Relaxed structures from a DFT study of these cases:
- MoF6 adsorbed on a full inhibitor layer of acetylacetone (enol) (bound by Hacac → C5H7O2* + ½ H2; 3.4 per nm²) on bare TiN(100)
- the reaction MoF6 → MoF5* + F* at a full inhibitor layer of acetylacetone (enol) (bound by Hacac → C5H7O2* + ½ H2; 3.4 per nm²) on bare TiN(100)
- the reaction [C5H7O2]* + MoF6 → F* + [C5H7O2]MoF5* at a full inhibitor layer of acetylacetone (enol) (bound by Hacac → C5H7O2* + ½ H2; 3.4 per nm²) on bare TiN(100)
- MoF6 adsorbed on a full inhibitor layer of acetylacetone (enol) (bound by Hacac → C5H7O2* + ½ H2; 3.4 per nm²), less one molecule per cell, on bare TiN(100)
- the reaction MoF6 → MoF5* + F* at a full inhibitor layer of acetylacetone (enol) (bound by Hacac → C5H7O2* + ½ H2; 3.4 per nm²), less one molecule per cell, on bare TiN(100)

They can include metastable forms and reference structures, such as a clean host or a free molecule. Learned potentials proposed many of the starting structures, and made any amorphous part.

A slab (C30F6H42MoN80O12Ti80), relaxed in r2SCAN+rVV10 with the first 80 atoms held:
251
Lattice="13.3585 0 0 0 13.3585 0 0 0 27.5" pbc="T T F"
N 0 0 6
N 6.679 0 6
Ti 4.676 0.668 6
Ti 11.355 0.668 6
N 2.672 1.336 6
N 9.351 1.336 6
Ti 0.668 2.004 6
Ti 7.347 2.004 6
N 5.343 2.672 6
N 12.023 2.672 6
Ti 3.34 3.34 6
Ti 10.019 3.34 6
N 1.336 4.008 6
N 8.015 4.008 6
Ti 6.011 4.676 6
Ti 12.691 4.676 6
N 4.008 5.343 6
N 10.687 5.343 6
Ti 2.004 6.011 6
Ti 8.683 6.011 6
N 0 6.679 6
N 6.679 6.679 6
Ti 4.676 7.347 6
Ti 11.355 7.347 6
N 2.672 8.015 6
N 9.351 8.015 6
Ti 0.668 8.683 6
Ti 7.347 8.683 6
N 5.343 9.351 6
N 12.023 9.351 6
Ti 3.34 10.019 6
Ti 10.019 10.019 6
N 1.336 10.687 6
N 8.015 10.687 6
Ti 6.011 11.355 6
Ti 12.691 11.355 6
N 4.008 12.023 6
N 10.687 12.023 6
Ti 2.004 12.691 6
Ti 8.683 12.691 6
Ti 0 0 8.112
Ti 6.679 0 8.112
N 4.676 0.668 8.112
N 11.355 0.668 8.112
Ti 2.672 1.336 8.112
Ti 9.351 1.336 8.112
N 0.668 2.004 8.112
N 7.347 2.004 8.112
Ti 5.343 2.672 8.112
Ti 12.023 2.672 8.112
N 3.34 3.34 8.112
N 10.019 3.34 8.112
Ti 1.336 4.008 8.112
Ti 8.015 4.008 8.112
N 6.011 4.676 8.112
N 12.691 4.676 8.112
Ti 4.008 5.343 8.112
Ti 10.687 5.343 8.112
N 2.004 6.011 8.112
N 8.683 6.011 8.112
Ti 0 6.679 8.112
Ti 6.679 6.679 8.112
N 4.676 7.347 8.112
N 11.355 7.347 8.112
Ti 2.672 8.015 8.112
Ti 9.351 8.015 8.112
N 0.668 8.683 8.112
N 7.347 8.683 8.112
Ti 5.343 9.351 8.112
Ti 12.023 9.351 8.112
N 3.34 10.019 8.112
N 10.019 10.019 8.112
Ti 1.336 10.687 8.112
Ti 8.015 10.687 8.112
N 6.011 11.355 8.112
N 12.691 11.355 8.112
Ti 4.008 12.023 8.112
Ti 10.687 12.023 8.112
N 2.004 12.691 8.112
N 8.683 12.691 8.112
N -0.001 0.001 10.242
N 6.679 0.002 10.241
Ti 4.64 0.657 10.22
Ti 11.32 0.659 10.222
Ti 0.7 2.003 10.227
Ti 7.381 2.004 10.228
N 5.344 2.671 10.237
N 12.022 2.671 10.237
Ti 3.309 3.335 10.229
Ti 9.989 3.334 10.234
Ti 6.046 4.686 10.215
Ti 12.723 4.685 10.215
N 4.009 5.341 10.239
N 10.687 5.34 10.241
Ti 1.98 6.021 10.221
Ti 8.661 6.021 10.224
Ti 4.673 7.352 10.229
Ti 11.35 7.352 10.23
Ti 0.696 8.669 10.222
Ti 7.375 8.669 10.223
N 5.344 9.351 10.241
N 12.023 9.351 10.241
Ti 3.314 10.038 10.224
Ti 9.993 10.037 10.224
Ti 6.017 11.35 10.232
Ti 12.698 11.349 10.233
Ti 2.026 12.681 10.229
Ti 8.707 12.684 10.228
N 2.672 1.333 10.269
N 9.352 1.333 10.273
N 1.335 4.01 10.257
N 8.015 4.01 10.26
N 6.672 6.685 10.258
N 13.351 6.685 10.259
N 2.679 8.016 10.26
N 9.358 8.016 10.262
N 1.331 10.687 10.266
N 8.01 10.688 10.264
N 4.015 12.018 10.264
N 10.695 12.018 10.263
Ti 5.337 2.673 12.208
Ti 12.02 2.671 12.215
Ti 4.006 5.35 12.217
Ti 10.684 5.351 12.221
Ti 12.023 9.35 12.221
Ti 5.345 9.351 12.22
Ti 0.002 13.347 12.219
Ti 6.681 13.351 12.217
N 4.701 0.677 12.321
N 11.381 0.674 12.321
N 0.657 1.998 12.328
N 7.334 1.996 12.339
N 5.984 4.672 12.303
N 12.663 4.675 12.298
N 2.017 6.008 12.295
N 8.697 6.009 12.302
N 4.674 7.345 12.322
N 11.351 7.345 12.324
N 0.657 8.683 12.286
N 7.335 8.686 12.291
N 3.356 10.012 12.298
N 10.033 10.012 12.297
N 6.014 11.354 12.327
N 12.696 11.352 12.329
N 1.989 12.689 12.307
N 8.669 12.693 12.305
Ti 2.672 1.337 12.438
Ti 9.355 1.334 12.449
N 3.355 3.353 12.359
N 10.035 3.352 12.362
Ti 1.342 4.005 12.393
Ti 8.019 4.002 12.397
Ti 0.005 6.678 12.407
Ti 6.685 6.675 12.403
Ti 2.681 8.011 12.423
Ti 9.356 8.018 12.429
Ti 1.34 10.675 12.447
Ti 8.017 10.682 12.434
Ti 4.006 12.027 12.425
Ti 10.684 12.024 12.422
O 9.472 1.249 14.418
O 2.785 1.259 14.398
O 1.05 4.2 14.355
O 7.741 4.17 14.367
O 6.594 6.766 14.387
O 13.273 6.796 14.386
O 2.643 7.997 14.357
O 9.298 8.042 14.368
O 1.366 10.576 14.381
O 8.023 10.64 14.377
O 4.031 12.034 14.372
O 10.71 12.017 14.362
H 12.127 2.316 14.681
H 5.601 2.2 14.859
H 0.443 1.854 15.059
C 0.056 3.964 15.116
H 7.29 1.86 15.232
C 6.793 3.945 15.187
C 13 2.542 15.317
C 6.454 2.512 15.479
C 6.104 6.323 15.473
C 12.77 6.339 15.465
C 3.311 1.302 15.559
C 10.012 1.267 15.577
C 2.314 8.025 15.586
C 8.973 8.091 15.596
C 1.454 10.387 15.637
C 8.116 10.458 15.631
C 4.228 12.327 15.593
C 10.943 12.301 15.579
H 3.428 3.423 15.66
H 9.885 3.39 15.744
C 6.066 4.962 15.819
C 12.704 4.976 15.779
H 3.289 6.153 15.93
H 9.907 6.197 15.934
H 4.88 8.012 15.916
H 11.559 8.03 15.94
H 5.457 10.618 15.949
H 12.131 10.562 15.902
H 0.472 12.246 16.027
H 7.11 12.306 16.026
C 10.716 0.202 16.149
C 3.985 0.227 16.155
C 1.828 9.169 16.228
C 8.484 9.243 16.229
H 12.662 2.365 16.336
C 3.158 2.588 16.312
H 1.58 6.148 16.288
C 9.816 2.514 16.392
H 8.225 6.264 16.412
C 2.488 6.752 16.362
C 9.156 6.835 16.398
C 5.593 7.359 16.425
C 12.271 7.364 16.433
C 11.405 11.171 16.444
H 6.129 2.367 16.509
C 4.689 11.198 16.465
C 1.157 11.556 16.515
C 7.83 11.643 16.507
H 2.111 2.72 16.588
H 12.095 4.68 16.624
H 3.845 10.521 16.626
H 10.546 10.525 16.645
H 8.749 12.218 16.647
H 5.461 4.685 16.674
H 6.436 7.993 16.711
H 13.12 7.986 16.724
H 2.072 12.123 16.701
H 8.809 2.515 16.817
H 11.056 0.335 17.169
H 4.264 0.355 17.193
H 3.745 2.605 17.228
H 10.527 2.575 17.215
H 5.143 6.931 17.317
H 11.827 6.922 17.32
H 1.739 9.119 17.307
H 8.404 9.2 17.309
F 0.924 0.89 17.406
H 2.679 6.938 17.418
H 9.427 7.048 17.432
H 5.051 11.537 17.432
H 11.815 11.519 17.388
H 0.765 11.266 17.489
H 7.472 11.348 17.491
F 12.407 2.299 18.579
F 12.546 13.04 18.965
Mo 0.395 1.116 19.207
F 1.589 2.553 19.327
F 1.735 13.27 19.704
F 13.193 1.342 20.957

A slab (C30F6H42MoN80O12Ti80), relaxed in r2SCAN+rVV10 with the first 80 atoms held:
251
Lattice="13.3585 0 0 0 13.3585 0 0 0 27.5" pbc="T T F"
N 0 0 6
N 6.679 0 6
Ti 4.676 0.668 6
Ti 11.355 0.668 6
N 2.672 1.336 6
N 9.351 1.336 6
Ti 0.668 2.004 6
Ti 7.347 2.004 6
N 5.343 2.672 6
N 12.023 2.672 6
Ti 3.34 3.34 6
Ti 10.019 3.34 6
N 1.336 4.008 6
N 8.015 4.008 6
Ti 6.011 4.676 6
Ti 12.691 4.676 6
N 4.008 5.343 6
N 10.687 5.343 6
Ti 2.004 6.011 6
Ti 8.683 6.011 6
N 0 6.679 6
N 6.679 6.679 6
Ti 4.676 7.347 6
Ti 11.355 7.347 6
N 2.672 8.015 6
N 9.351 8.015 6
Ti 0.668 8.683 6
Ti 7.347 8.683 6
N 5.343 9.351 6
N 12.023 9.351 6
Ti 3.34 10.019 6
Ti 10.019 10.019 6
N 1.336 10.687 6
N 8.015 10.687 6
Ti 6.011 11.355 6
Ti 12.691 11.355 6
N 4.008 12.023 6
N 10.687 12.023 6
Ti 2.004 12.691 6
Ti 8.683 12.691 6
Ti 0 0 8.112
Ti 6.679 0 8.112
N 4.676 0.668 8.112
N 11.355 0.668 8.112
Ti 2.672 1.336 8.112
Ti 9.351 1.336 8.112
N 0.668 2.004 8.112
N 7.347 2.004 8.112
Ti 5.343 2.672 8.112
Ti 12.023 2.672 8.112
N 3.34 3.34 8.112
N 10.019 3.34 8.112
Ti 1.336 4.008 8.112
Ti 8.015 4.008 8.112
N 6.011 4.676 8.112
N 12.691 4.676 8.112
Ti 4.008 5.343 8.112
Ti 10.687 5.343 8.112
N 2.004 6.011 8.112
N 8.683 6.011 8.112
Ti 0 6.679 8.112
Ti 6.679 6.679 8.112
N 4.676 7.347 8.112
N 11.355 7.347 8.112
Ti 2.672 8.015 8.112
Ti 9.351 8.015 8.112
N 0.668 8.683 8.112
N 7.347 8.683 8.112
Ti 5.343 9.351 8.112
Ti 12.023 9.351 8.112
N 3.34 10.019 8.112
N 10.019 10.019 8.112
Ti 1.336 10.687 8.112
Ti 8.015 10.687 8.112
N 6.011 11.355 8.112
N 12.691 11.355 8.112
Ti 4.008 12.023 8.112
Ti 10.687 12.023 8.112
N 2.004 12.691 8.112
N 8.683 12.691 8.112
N -0.001 0.001 10.242
N 6.678 0.002 10.242
Ti 4.639 0.657 10.22
Ti 11.319 0.659 10.222
Ti 0.7 2.004 10.227
Ti 7.382 2.004 10.228
N 5.343 2.671 10.237
N 12.022 2.671 10.237
Ti 3.308 3.335 10.229
Ti 9.989 3.334 10.234
Ti 6.046 4.686 10.215
Ti 12.723 4.685 10.216
N 4.009 5.34 10.239
N 10.687 5.34 10.241
Ti 1.98 6.021 10.22
Ti 8.66 6.021 10.225
Ti 4.673 7.352 10.228
Ti 11.35 7.352 10.23
Ti 0.696 8.669 10.221
Ti 7.376 8.669 10.223
N 5.344 9.351 10.241
N 12.023 9.351 10.241
Ti 3.314 10.039 10.224
Ti 9.992 10.037 10.224
Ti 6.017 11.35 10.232
Ti 12.697 11.349 10.232
Ti 2.027 12.681 10.229
Ti 8.706 12.683 10.229
N 2.672 1.333 10.27
N 9.352 1.333 10.274
N 1.335 4.011 10.258
N 8.015 4.01 10.261
N 6.672 6.685 10.258
N 13.35 6.685 10.259
N 2.679 8.016 10.26
N 9.358 8.015 10.262
N 1.331 10.687 10.267
N 8.01 10.687 10.264
N 4.015 12.018 10.264
N 10.695 12.018 10.262
Ti 5.337 2.672 12.208
Ti 12.02 2.671 12.215
Ti 4.006 5.349 12.217
Ti 10.684 5.35 12.221
Ti 5.344 9.351 12.22
Ti 12.023 9.351 12.221
Ti 0.001 13.346 12.219
Ti 6.681 13.35 12.218
N 4.7 0.677 12.321
N 11.38 0.674 12.32
N 0.656 1.997 12.328
N 7.333 1.996 12.339
N 5.983 4.672 12.303
N 12.662 4.675 12.298
N 2.017 6.008 12.295
N 8.696 6.008 12.302
N 4.674 7.345 12.321
N 11.351 7.345 12.323
N 0.657 8.683 12.285
N 7.335 8.686 12.291
N 3.356 10.012 12.297
N 10.033 10.012 12.296
N 6.014 11.354 12.327
N 12.697 11.352 12.328
N 1.989 12.689 12.307
N 8.668 12.693 12.305
Ti 2.671 1.339 12.44
Ti 9.355 1.334 12.449
N 3.354 3.353 12.359
N 10.034 3.351 12.363
Ti 1.341 4.007 12.393
Ti 8.018 4.003 12.398
Ti 0.004 6.68 12.408
Ti 6.684 6.675 12.403
Ti 2.682 8.01 12.421
Ti 9.357 8.017 12.427
Ti 1.34 10.675 12.446
Ti 8.017 10.681 12.435
Ti 4.006 12.027 12.425
Ti 10.683 12.024 12.421
O 2.782 1.263 14.398
O 9.474 1.25 14.421
O 1.044 4.204 14.356
O 7.737 4.17 14.368
O 6.589 6.768 14.389
O 13.272 6.804 14.387
O 2.647 7.991 14.354
O 9.301 8.039 14.365
O 1.369 10.57 14.379
O 8.025 10.636 14.38
O 4.031 12.037 14.373
O 10.708 12.02 14.357
H 12.107 2.341 14.683
H 5.591 2.201 14.852
H 0.419 1.86 15.058
C 0.051 3.974 15.121
H 7.279 1.858 15.229
C 6.787 3.944 15.185
C 12.983 2.555 15.318
C 6.444 2.511 15.474
C 6.104 6.324 15.476
C 12.775 6.352 15.47
C 3.3 1.302 15.564
C 10.008 1.26 15.584
C 2.323 8.021 15.584
C 8.979 8.084 15.594
C 1.46 10.382 15.635
C 8.119 10.449 15.633
C 4.222 12.328 15.595
C 10.941 12.296 15.576
H 3.43 3.421 15.678
H 9.855 3.38 15.766
C 6.061 4.962 15.819
C 12.707 4.989 15.787
H 3.295 6.148 15.925
H 9.948 6.211 15.945
H 4.889 8.019 15.932
H 11.566 8.045 15.943
H 12.138 10.562 15.883
H 5.461 10.627 15.952
H 0.477 12.241 16.019
H 7.132 12.308 16.027
C 3.971 0.226 16.161
C 10.712 0.193 16.153
C 1.841 9.166 16.227
C 8.488 9.233 16.229
H 12.645 2.376 16.337
C 3.141 2.584 16.321
H 1.587 6.148 16.292
C 9.802 2.499 16.408
H 8.249 6.227 16.357
C 2.497 6.749 16.36
C 9.164 6.823 16.389
C 5.599 7.357 16.434
C 12.279 7.38 16.436
C 11.406 11.159 16.43
H 6.116 2.366 16.503
C 4.688 11.2 16.466
C 1.155 11.548 16.514
C 7.833 11.63 16.515
H 2.09 2.722 16.576
H 12.101 4.696 16.636
H 3.848 10.518 16.623
H 10.55 10.504 16.617
H 5.456 4.684 16.673
H 6.447 7.982 16.723
H 13.129 8.004 16.723
H 2.068 12.113 16.715
H 8.757 12.189 16.683
H 8.797 2.484 16.841
H 11.049 0.324 17.174
H 4.241 0.35 17.201
H 3.711 2.592 17.248
H 10.516 2.562 17.227
H 5.149 6.926 17.324
H 11.837 6.943 17.327
H 1.756 9.119 17.306
H 8.41 9.188 17.309
F 0.893 0.889 17.373
H 2.694 6.935 17.415
H 9.391 7.029 17.434
H 5.044 11.54 17.436
H 11.811 11.496 17.381
H 0.75 11.256 17.481
H 7.45 11.329 17.489
F 12.379 2.217 18.64
F 12.592 12.957 18.953
Mo 0.415 1.054 19.194
F 1.571 2.522 19.318
F 1.807 13.234 19.608
F 13.272 1.206 20.97

A slab (C30F6H42MoN80O12Ti80, net moment 1 μB), relaxed in r2SCAN+rVV10 with the first 80 atoms held:
251
Lattice="13.3585 0 0 0 13.3585 0 0 0 27.5" pbc="T T F"
N 0 0 6
N 6.679 0 6
Ti 4.676 0.668 6
Ti 11.355 0.668 6
N 2.672 1.336 6
N 9.351 1.336 6
Ti 0.668 2.004 6
Ti 7.347 2.004 6
N 5.343 2.672 6
N 12.023 2.672 6
Ti 3.34 3.34 6
Ti 10.019 3.34 6
N 1.336 4.008 6
N 8.015 4.008 6
Ti 6.011 4.676 6
Ti 12.691 4.676 6
N 4.008 5.343 6
N 10.687 5.343 6
Ti 2.004 6.011 6
Ti 8.683 6.011 6
N 0 6.679 6
N 6.679 6.679 6
Ti 4.676 7.347 6
Ti 11.355 7.347 6
N 2.672 8.015 6
N 9.351 8.015 6
Ti 0.668 8.683 6
Ti 7.347 8.683 6
N 5.343 9.351 6
N 12.023 9.351 6
Ti 3.34 10.019 6
Ti 10.019 10.019 6
N 1.336 10.687 6
N 8.015 10.687 6
Ti 6.011 11.355 6
Ti 12.691 11.355 6
N 4.008 12.023 6
N 10.687 12.023 6
Ti 2.004 12.691 6
Ti 8.683 12.691 6
Ti 0 0 8.112
Ti 6.679 0 8.112
N 4.676 0.668 8.112
N 11.355 0.668 8.112
Ti 2.672 1.336 8.112
Ti 9.351 1.336 8.112
N 0.668 2.004 8.112
N 7.347 2.004 8.112
Ti 5.343 2.672 8.112
Ti 12.023 2.672 8.112
N 3.34 3.34 8.112
N 10.019 3.34 8.112
Ti 1.336 4.008 8.112
Ti 8.015 4.008 8.112
N 6.011 4.676 8.112
N 12.691 4.676 8.112
Ti 4.008 5.343 8.112
Ti 10.687 5.343 8.112
N 2.004 6.011 8.112
N 8.683 6.011 8.112
Ti 0 6.679 8.112
Ti 6.679 6.679 8.112
N 4.676 7.347 8.112
N 11.355 7.347 8.112
Ti 2.672 8.015 8.112
Ti 9.351 8.015 8.112
N 0.668 8.683 8.112
N 7.347 8.683 8.112
Ti 5.343 9.351 8.112
Ti 12.023 9.351 8.112
N 3.34 10.019 8.112
N 10.019 10.019 8.112
Ti 1.336 10.687 8.112
Ti 8.015 10.687 8.112
N 6.011 11.355 8.112
N 12.691 11.355 8.112
Ti 4.008 12.023 8.112
Ti 10.687 12.023 8.112
N 2.004 12.691 8.112
N 8.683 12.691 8.112
N -0.001 0.001 10.242
N 6.678 0.003 10.242
Ti 4.64 0.657 10.219
Ti 11.319 0.659 10.223
Ti 0.699 2.004 10.226
Ti 7.382 2.004 10.228
N 5.343 2.671 10.237
N 12.022 2.671 10.237
Ti 3.309 3.336 10.227
Ti 9.99 3.333 10.235
Ti 6.046 4.686 10.215
Ti 12.722 4.685 10.216
N 4.009 5.341 10.239
N 10.687 5.34 10.241
Ti 1.98 6.023 10.22
Ti 8.661 6.021 10.224
Ti 4.673 7.353 10.228
Ti 11.35 7.352 10.23
Ti 0.696 8.67 10.221
Ti 7.375 8.669 10.223
N 5.344 9.352 10.241
N 12.023 9.351 10.241
Ti 3.314 10.039 10.224
Ti 9.993 10.037 10.224
Ti 12.697 11.349 10.233
Ti 6.017 11.35 10.233
Ti 2.026 12.68 10.229
Ti 8.706 12.683 10.229
N 2.672 1.333 10.268
N 9.352 1.333 10.274
N 1.335 4.011 10.257
N 8.016 4.01 10.261
N 6.672 6.686 10.258
N 13.35 6.686 10.258
N 2.679 8.016 10.26
N 9.358 8.016 10.262
N 1.33 10.687 10.267
N 8.009 10.688 10.265
N 4.015 12.018 10.265
N 10.695 12.018 10.264
Ti 5.337 2.673 12.207
Ti 12.021 2.67 12.219
Ti 4.007 5.35 12.217
Ti 10.685 5.351 12.222
Ti 5.344 9.351 12.221
Ti 12.023 9.351 12.221
Ti 0.001 13.345 12.219
Ti 6.68 13.351 12.218
N 4.7 0.677 12.32
N 11.38 0.673 12.321
N 0.658 1.998 12.322
N 7.333 1.996 12.338
N 5.983 4.672 12.303
N 12.663 4.676 12.295
N 2.017 6.009 12.294
N 8.697 6.009 12.301
N 4.674 7.345 12.321
N 11.351 7.346 12.324
N 0.658 8.684 12.284
N 7.335 8.686 12.291
N 3.356 10.014 12.298
N 10.033 10.013 12.297
N 6.013 11.355 12.328
N 12.697 11.351 12.33
N 1.988 12.688 12.305
N 8.668 12.692 12.305
Ti 2.669 1.339 12.437
N 3.353 3.354 12.358
N 10.034 3.351 12.364
Ti 1.342 4.008 12.392
Ti 8.019 4.003 12.398
Ti 0.005 6.682 12.41
Ti 6.684 6.676 12.404
Ti 2.682 8.009 12.424
Ti 9.356 8.017 12.429
Ti 8.017 10.681 12.436
Ti 4.006 12.028 12.432
Ti 10.684 12.024 12.426
Ti 9.355 1.334 12.453
Ti 1.341 10.674 12.452
O 9.467 1.247 14.419
O 2.773 1.255 14.386
O 1.036 4.211 14.352
O 7.74 4.173 14.365
O 6.594 6.765 14.386
O 13.277 6.814 14.386
O 2.648 7.991 14.354
O 9.299 8.04 14.366
O 1.371 10.569 14.382
O 8.025 10.637 14.378
O 4.026 12.04 14.377
O 10.707 12.02 14.363
H 12.019 2.409 14.617
H 5.608 2.197 14.865
H 0.329 1.862 14.958
C 0.022 3.982 15.09
H 7.299 1.864 15.233
C 12.916 2.572 15.242
C 6.796 3.945 15.188
C 3.307 1.318 15.543
C 6.461 2.512 15.482
C 6.107 6.323 15.474
C 12.77 6.359 15.465
C 10 1.264 15.584
H 3.507 3.428 15.597
C 2.324 8.018 15.585
C 8.98 8.089 15.596
C 1.467 10.382 15.639
C 8.122 10.455 15.632
C 4.22 12.343 15.598
C 10.946 12.305 15.58
H 9.802 3.379 15.763
C 6.069 4.963 15.821
C 12.687 4.996 15.768
H 3.282 6.136 15.917
H 9.93 6.204 15.939
H 4.885 8.015 15.917
H 11.569 8.056 15.943
H 12.134 10.565 15.894
H 5.451 10.638 15.965
H 0.492 12.244 16.027
H 7.129 12.311 16.023
C 3.975 0.246 16.152
C 10.714 0.204 16.152
C 1.847 9.165 16.228
C 8.494 9.241 16.229
H 12.584 2.375 16.261
C 3.18 2.622 16.262
H 1.579 6.151 16.298
C 9.784 2.499 16.408
H 8.24 6.25 16.391
C 2.494 6.744 16.358
C 9.165 6.832 16.395
C 5.596 7.359 16.425
C 12.277 7.384 16.434
C 11.418 11.178 16.443
H 6.139 2.368 16.513
H 2.133 2.805 16.499
C 4.686 11.223 16.478
C 1.167 11.547 16.519
C 7.836 11.639 16.509
H 12.075 4.696 16.611
H 5.466 4.686 16.677
H 6.44 7.99 16.714
H 13.13 8.001 16.728
H 3.844 10.549 16.654
H 10.559 10.535 16.659
H 2.081 12.11 16.723
H 8.758 12.203 16.668
H 8.79 2.46 16.864
H 11.06 0.342 17.169
H 4.247 0.382 17.191
F 0.917 0.949 17.212
H 3.739 2.64 17.196
H 10.516 2.578 17.21
H 5.145 6.931 17.316
H 11.831 6.943 17.321
H 1.763 9.116 17.307
H 8.418 9.198 17.309
H 2.699 6.928 17.413
H 9.418 7.042 17.434
H 11.842 11.531 17.38
H 5.052 11.575 17.44
H 0.763 11.256 17.487
H 7.461 11.341 17.487
F 12.36 2.292 18.428
F 12.721 13.004 18.893
Mo 0.465 1.192 19.031
F 1.552 2.728 18.984
F 1.978 0.134 19.448
F 13.3 1.34 20.789
